Relaxed structures from a DFT study of an O vacancy near the interface of amorphous Al2O3 on amorphous InGaZn4O7

They can include metastable forms and reference structures, such as a clean host or a free molecule. Learned potentials proposed many of the starting structures, and made any amorphous part.

A reaction's end (Al52Ga11H2In11O154Zn44, charge +2), relaxed in HSE06:
274
Lattice="11 0 0 0 11 0 0 0 25.5228" pbc="T T T"
O 8.59 7.746 0.176
Zn 0.592 1.317 0.32
Zn 2.743 4.338 0.263
Al 10.718 4.624 0.399
Zn 5.097 8.623 0.355
Ga 6.685 0.472 0.492
Zn 2.202 7.164 0.544
Zn 10.526 7.962 0.469
In 7.639 5.835 0.638
O 7.007 9.698 0.554
O 3.22 8.944 0.775
Zn 8.573 2.327 1.414
O 5.983 7.17 1.397
O 2.882 5.666 1.526
O 3.915 2.022 1.589
O 10.392 1.604 1.832
O 7.652 4.005 2.011
O 6.836 1.353 2.094
O 0.852 7.699 2.122
In 7.725 8.44 2.114
O 10.806 4.54 2.177
Zn 4.465 6.509 2.415
In 5.705 3.144 2.468
O 8.606 6.566 2.518
Zn 1.249 5.813 2.7
Zn 2.415 9.047 2.658
O 1.673 10.829 2.723
Zn 10.732 10.921 2.844
O 9.505 9.395 2.923
Ga 3.02 1.071 2.987
Zn 0.278 2.82 3.195
O 4.792 4.84 3.349
In 8.891 4.845 3.648
Zn 10.475 7.795 3.628
O 3.76 7.932 3.613
O 6.915 9.581 3.617
O 2.155 2.543 3.745
O 4.336 0.105 3.776
Zn 6.294 0.586 3.87
O 5.647 2.481 4.428
O 1.88 5.539 4.522
Zn 5.301 8.869 4.475
Ga 8.611 10.02 4.577
O 10.149 3.402 4.707
O 10.253 0.18 4.782
In 3.279 3.934 4.775
Zn 5.714 5.687 4.885
O 0.875 8.426 4.918
O 9.932 6.301 5.003
Zn 2.566 7.397 5.113
O 7.55 5.027 5.289
O 7.663 0.407 5.369
Zn 0.83 10.316 5.516
O 6.302 7.362 5.562
Zn 4.224 0.48 5.69
O 8.921 8.602 5.688
In 0.302 4.839 5.789
Ga 8.082 6.875 5.909
Zn 9.389 1.552 5.956
O 4.621 4.614 6.123
O 2.387 0.235 6.219
In 6.441 3.2 6.243
O 5.065 9.763 6.163
O 1.805 3.607 6.651
In 10.664 7.905 6.677
O 3.235 7.77 6.87
Zn 6.597 10.829 6.927
O 5.334 1.45 7.014
Zn 1.542 1.674 7.095
O 8.177 2.439 7.184
Zn 5.336 8.198 7.291
O 0.543 6.152 7.45
O 0.672 9.516 7.454
Zn 2.774 9.613 7.479
O 10.704 1.482 7.588
O 8.758 6.979 7.708
Zn 4.691 5.129 8.012
O 6.252 4.047 8.218
Zn 2.33 6.799 8.247
O 6.721 9.612 8.425
Ga 1.974 3.859 8.534
O 5.61 6.767 8.542
Zn 4.246 1.198 8.596
Zn 9.717 2.861 8.575
Zn 0.022 10.865 8.688
O 2.562 2.143 8.886
Zn 7.016 2.393 8.862
Zn 7.303 5.636 8.884
O 3.834 10.318 8.941
Zn 10.251 5.717 9.018
O 3.108 5.146 9.121
In 8.305 8.545 9.192
O 8.786 4.475 9.345
O 0.397 4.003 9.423
O 9.5 10.148 9.707
O 2.324 7.782 9.841
O 5.699 1.403 9.945
O 8.586 2.053 10.104
Zn 5.69 10.249 10.107
O 10.449 7.154 10.277
O 1.174 10.979 10.265
O 7.541 7.084 10.424
Zn 5.526 7.278 10.412
In 2.849 9.621 10.718
Ga 8.573 0.385 10.854
In 2.155 1.697 10.985
Ga 8.438 3.684 11.136
Ga 1.09 7.282 11.074
O 4.761 8.844 11.246
Zn 3.476 5.102 11.266
O 7.202 10.342 11.342
Ga 5.411 2.475 11.404
O 6.616 3.895 11.355
Zn 0.426 4.398 11.405
Zn 10.789 9.984 11.431
O 3.709 3.181 11.482
Zn 8.991 6.96 11.748
O 3.494 0.326 11.823
O 9.619 4.944 11.84
O 4.955 6.141 11.95
O 1.714 5.783 12.045
O 1.21 8.826 12.059
O 9.793 0.433 12.203
O 0.746 2.657 12.161
O 9.425 8.656 12.655
Zn 6.479 5.3 12.784
O 8.476 2.646 12.895
Zn 4.74 7.847 12.987
Zn 7.757 9.57 13.026
O 5.649 1.626 13.13
Ga 10.207 1.988 13.145
Al 4.133 0.536 13.424
O 8.015 6.236 13.611
Zn 0.034 8.587 13.712
Zn 9.686 5.291 13.798
O 3.016 7.541 13.879
Al 2.019 6.081 14.027
Ga 7.129 2.419 14.112
Zn 1.596 2.692 14.147
Zn 4.33 3.257 14.093
O 6.351 8.306 14.107
O 2.752 4.444 14.223
O 0.236 6.672 14.233
O 3.217 1.667 14.302
O 6.201 4.064 14.34
O 4.239 9.982 14.329
O 0.224 1.255 14.433
O 10.556 3.733 14.377
O 7.227 10.612 14.608
Al 2.87 8.925 14.943
O 1.253 9.631 14.863
Al 7.587 7.309 14.973
Al 5.797 9.744 15.241
Al 0.389 0.012 15.574
O 7.808 1.866 15.759
O 9.049 7.836 15.846
Al 8.141 0.159 15.972
O 4.382 5.71 16.004
O 1.845 6.021 15.982
O 9.738 10.425 15.972
Al 10.777 3.778 16.092
Al 2.981 4.462 16.131
Al 5.91 4.764 16.056
Al 0.205 6.705 16.055
O 4.608 3.254 16.171
O 1.514 3.276 16.252
O 6.888 6.344 16.254
O 5.341 0.151 16.538
O 10.106 5.417 16.566
O 3.204 8.416 16.59
O 6.329 8.865 16.693
O 7.396 4.131 16.981
Al 9.752 8.961 16.967
O 0.923 0.55 17.08
Al 4.853 1.77 17.092
O 0.345 8.178 17.078
O 9.87 2.857 17.214
Al 3.534 6.516 17.393
Al 1.639 2.017 17.515
Al 7.978 2.521 17.496
Al 8.529 5.379 17.496
O 7.742 10.957 17.713
Al 6.448 7.446 17.8
Al 1.937 8.653 17.814
O 3.298 1.527 17.927
O 3.087 4.759 17.909
Al 6.079 10.213 17.944
O 6.189 2.3 18.196
O 5.046 6.559 18.441
O 7.793 6.579 18.588
O 2.448 7.214 18.631
O 9.504 9.405 18.675
O 1.117 2.966 18.913
O 2.208 10.024 18.852
O 8.802 1.866 19.048
Al 10.2 3.052 19.042
O 9.189 4.559 19.057
O 6.037 8.811 19.088
Al 8.941 0.107 19.201
Al 3.32 0.33 19.225
O 5.074 0.091 19.287
Al 2.533 4.205 19.442
Al 5.771 3.085 19.689
O 3.967 3.115 20.033
O 6.484 4.668 20.088
O 1.167 5.317 20.065
Al 8.231 5.595 20.131
Al 5.233 5.923 20.069
Al 10.023 8.484 20.068
O 0.749 8.405 20.2
O 10.681 0.219 20.253
Al 2.048 6.984 20.332
Al 1.191 10.146 20.419
O 9.355 6.973 20.475
O 7.777 10.795 20.549
O 3.615 5.565 20.633
Al 5.087 8.622 20.563
Al 6.112 0.312 20.771
O 2.46 0.44 20.795
O 10.52 2.99 20.881
O 3.363 8.316 20.985
O 5.873 2.019 21.11
O 5.898 7.136 21.205
Al 0.589 4.296 21.325
Al 10.736 1.4 21.626
O 5.328 9.988 21.638
Al 4.207 2.573 21.731
O 9.528 9.143 21.665
O 2.231 3.729 21.968
O 8.512 5.476 22.04
O 1.877 6.642 22.145
Al 9.076 7.244 22.203
Al 8.421 10.459 22.209
O 0.948 10.115 22.38
O 9.265 1.077 22.523
Al 3.293 5.326 22.456
Al 2.335 0.342 22.596
Al 3.052 8.047 22.749
O 3.935 1.177 22.805
O 4.687 3.967 22.826
O 1.023 1.673 22.931
O 6.868 0.276 23.026
O 10.907 4.503 23.005
Al 5.999 7.161 23.094
O 7.678 7.803 23.073
O 4.248 6.761 23.153
O 7.655 3.307 23.306
Al 9.068 4.46 23.317
O 10.505 7.446 23.266
Al 10.628 9.293 23.355
Al 5.112 10.535 23.357
O 3.297 9.833 23.454
Al 7.943 1.59 23.553
Al 1.447 3.355 23.622
Al 0.939 6.425 23.707
Al 6.146 4.122 23.841
O 8.974 9.904 23.887
H 3.87 3.212 24.005
O 2.244 5.069 24.021
O 5.776 8.823 24.062
O 6.507 5.763 24.265
O 2.03 7.854 24.254
Al 7.716 8.854 24.545
O 3.19 2.844 24.627
Al 2.158 9.61 24.953
O 5.086 0.389 25.067
O 9.149 4.643 25.11
O 0.344 9.535 25.059
O 2.205 0.424 25.304
O 8.058 1.453 25.276
O 0.741 3.268 25.338
H 5.745 3.431 25.315
O 0.384 6.173 25.447
Al 3.691 1.347 25.484

A reaction's end (Al52Ga11H2In11O154Zn44, charge +2), relaxed in HSE06:
274
Lattice="11 0 0 0 11 0 0 0 25.5228" pbc="T T T"
Al 3.666 1.421 0.026
Zn 3.149 4.492 0.097
O 8.573 7.789 0.141
Zn 0.538 1.349 0.225
Al 10.737 4.604 0.314
Zn 10.523 7.95 0.426
Zn 5.076 8.669 0.388
Ga 6.652 0.515 0.509
In 7.613 5.854 0.525
Zn 2.19 7.157 0.454
O 7.018 9.75 0.586
O 3.2 8.941 0.77
O 5.995 7.176 1.344
Zn 8.597 2.308 1.433
O 2.98 5.718 1.444
O 4.021 1.987 1.679
O 10.402 1.579 1.82
O 7.617 3.989 1.965
O 6.888 1.339 2.136
O 10.872 4.496 2.086
O 0.876 7.661 2.089
In 7.748 8.422 2.103
Zn 4.514 6.512 2.419
O 8.61 6.526 2.422
In 5.73 3.113 2.577
Zn 1.312 5.757 2.602
Zn 2.416 8.996 2.654
Zn 10.747 10.91 2.826
O 9.534 9.358 2.935
O 1.696 10.774 2.885
Ga 3.058 1.027 3.029
Zn 0.313 2.818 3.155
O 4.802 4.836 3.373
In 8.881 4.85 3.597
Zn 10.538 7.768 3.592
O 3.797 7.916 3.613
O 6.953 9.531 3.636
O 4.391 0.053 3.796
O 2.176 2.513 3.753
Zn 6.34 0.53 3.878
O 5.634 2.425 4.503
O 1.884 5.527 4.464
Zn 5.301 8.885 4.49
O 10.163 3.442 4.636
Ga 8.652 9.986 4.591
O 10.275 0.162 4.781
In 3.27 3.925 4.789
Zn 5.712 5.696 4.914
O 0.914 8.414 4.894
O 9.912 6.327 4.959
Zn 2.593 7.363 5.095
O 7.554 5.008 5.263
O 7.685 0.367 5.386
Zn 0.925 10.329 5.421
O 6.336 7.36 5.58
Zn 4.295 0.523 5.7
In 0.297 4.857 5.741
O 8.933 8.617 5.768
Ga 8.116 6.864 5.913
Zn 9.398 1.489 5.982
O 4.62 4.607 6.134
O 2.443 0.267 6.192
O 5.06 9.757 6.193
In 6.472 3.209 6.258
O 1.793 3.615 6.631
In 10.715 7.94 6.654
O 3.259 7.746 6.85
Zn 6.621 10.796 6.946
O 5.398 1.438 7.067
Zn 1.548 1.67 7.072
O 8.21 2.443 7.179
Zn 5.369 8.174 7.295
O 0.549 6.162 7.409
O 0.74 9.537 7.418
Zn 2.844 9.618 7.429
O 10.721 1.474 7.589
O 8.763 6.926 7.72
Zn 4.694 5.109 8.025
O 6.262 4.035 8.227
Zn 2.343 6.801 8.231
O 6.741 9.576 8.438
Ga 1.968 3.858 8.514
Zn 4.25 1.194 8.608
Zn 9.726 2.858 8.571
O 5.608 6.747 8.553
Zn 0.053 10.847 8.668
O 2.566 2.146 8.875
Zn 7.016 2.364 8.851
Zn 7.308 5.628 8.885
O 3.851 10.311 8.941
Zn 10.238 5.722 8.977
O 3.101 5.141 9.117
In 8.34 8.515 9.189
O 0.392 4.013 9.401
O 8.789 4.466 9.351
O 9.518 10.138 9.69
O 2.322 7.777 9.829
O 5.704 1.39 9.958
O 8.587 2.041 10.095
Zn 5.701 10.232 10.105
O 10.439 7.152 10.255
O 1.185 10.979 10.258
O 7.542 7.076 10.43
Zn 5.533 7.273 10.416
In 2.855 9.615 10.705
Ga 8.579 0.37 10.836
In 2.16 1.697 10.98
Ga 8.436 3.677 11.126
Ga 1.081 7.277 11.053
O 4.762 8.837 11.25
Zn 3.472 5.1 11.257
O 7.209 10.336 11.342
Ga 5.415 2.47 11.407
O 6.616 3.89 11.359
Zn 0.418 4.396 11.382
Zn 10.801 9.989 11.416
O 3.712 3.178 11.485
Zn 8.991 6.952 11.748
O 3.489 0.319 11.826
O 9.616 4.938 11.838
O 1.706 5.78 12.03
O 4.951 6.134 11.952
O 1.204 8.818 12.045
O 0.74 2.657 12.15
O 9.793 0.423 12.192
O 9.416 8.646 12.656
Zn 6.478 5.294 12.782
O 8.474 2.637 12.891
Zn 4.744 7.84 12.988
Zn 7.762 9.578 13.03
O 5.644 1.627 13.137
Ga 10.204 1.979 13.132
Al 4.128 0.534 13.424
O 8.01 6.226 13.616
Zn 0.032 8.582 13.696
Zn 9.681 5.276 13.791
O 3.01 7.539 13.863
Al 2.009 6.08 14.007
Ga 7.13 2.417 14.114
Zn 1.586 2.688 14.142
Zn 4.327 3.255 14.079
O 6.347 8.302 14.125
O 2.746 4.442 14.208
O 0.225 6.665 14.216
O 3.21 1.666 14.302
O 6.205 4.062 14.343
O 4.24 9.983 14.334
O 0.219 1.242 14.418
O 10.546 3.723 14.383
O 7.223 10.616 14.614
Al 2.867 8.92 14.928
O 1.248 9.622 14.854
Al 7.593 7.306 14.972
Al 5.797 9.744 15.252
Al 0.378 0.001 15.561
O 7.805 1.873 15.768
O 9.061 7.823 15.844
Al 8.135 0.167 15.981
O 4.386 5.716 15.979
O 1.835 6.024 15.962
Al 0.189 6.707 16.037
O 9.727 10.42 15.976
Al 10.766 3.776 16.097
Al 2.973 4.465 16.105
Al 5.905 4.761 16.054
O 1.505 3.275 16.244
O 4.601 3.257 16.162
O 6.915 6.341 16.274
O 5.339 0.151 16.553
O 10.096 5.418 16.57
O 3.209 8.406 16.572
O 6.355 8.881 16.707
O 7.378 4.132 17.003
Al 9.745 8.957 16.97
O 0.91 0.544 17.065
Al 4.843 1.776 17.086
O 0.34 8.175 17.067
O 9.861 2.867 17.231
Al 3.533 6.521 17.365
Al 1.626 2.007 17.499
Al 7.978 2.521 17.514
Al 8.505 5.4 17.474
O 7.744 10.984 17.727
Al 6.444 7.464 17.806
Al 1.933 8.645 17.792
O 3.288 1.528 17.919
O 3.081 4.767 17.877
Al 6.082 10.232 17.968
O 6.171 2.314 18.198
O 5.058 6.536 18.415
O 7.806 6.614 18.603
O 2.453 7.214 18.61
O 9.463 9.368 18.683
O 2.193 10.019 18.819
O 1.103 2.957 18.898
O 8.804 1.881 19.076
Al 10.197 3.068 19.068
O 9.156 4.565 19.068
O 5.998 8.811 19.093
Al 8.942 0.113 19.221
Al 3.309 0.321 19.21
O 5.066 0.103 19.312
Al 2.502 4.194 19.387
Al 5.721 3.106 19.674
O 3.938 3.164 20.017
O 1.176 5.291 20.047
Al 8.195 5.616 20.104
Al 5.186 5.972 20.069
Al 9.991 8.421 20.061
O 10.665 0.226 20.241
O 6.451 4.699 20.164
O 0.716 8.384 20.156
Al 2.056 6.974 20.311
Al 1.166 10.125 20.387
O 7.747 10.825 20.544
O 3.566 5.663 20.613
O 9.364 6.892 20.585
Al 5.043 8.677 20.575
O 2.428 0.422 20.755
Al 6.093 0.366 20.816
O 10.559 3.018 20.929
O 3.312 8.393 20.969
O 5.87 2.087 21.107
O 5.844 7.171 21.228
Al 0.651 4.321 21.368
Al 10.769 1.401 21.633
O 9.462 9.139 21.62
O 5.31 10.019 21.666
Al 4.194 2.7 21.771
O 2.297 3.728 22.009
O 8.165 5.475 22.1
O 1.842 6.691 22.12
Al 9.002 7.366 22.243
Al 8.408 10.489 22.192
O 0.93 10.097 22.348
Al 2.362 0.34 22.538
O 9.289 1.081 22.522
O 4.854 4.21 22.547
Al 3.331 5.408 22.456
O 3.943 1.218 22.743
Al 2.946 8.132 22.728
Al 6.565 4.608 22.81
O 1.096 1.646 22.909
O 10.843 4.855 22.866
O 6.858 0.336 22.993
Al 5.907 7.319 23.141
O 7.599 7.921 23.072
O 7.768 3.334 23.171
O 4.176 6.903 23.178
Al 9.148 4.512 23.281
O 10.425 7.517 23.306
Al 10.632 9.341 23.392
Al 5.075 10.633 23.369
Al 7.948 1.634 23.527
O 3.254 9.908 23.466
Al 0.856 6.41 23.636
Al 1.734 3.236 23.714
O 8.967 9.954 23.872
O 2.26 5.108 23.993
O 6.452 5.797 24.131
O 5.74 8.93 24.108
O 1.927 7.931 24.219
Al 7.696 8.941 24.565
O 3.214 2.873 24.719
Al 2.133 9.666 24.987
O 5.066 0.462 25.074
O 0.539 3.206 25.099
O 9.139 4.705 25.055
O 0.31 9.617 25.093
H 5.516 3.443 25.192
O 7.974 1.55 25.26
O 2.205 0.44 25.442
H 6.21 3.282 25.425
O 0.378 6.177 25.405
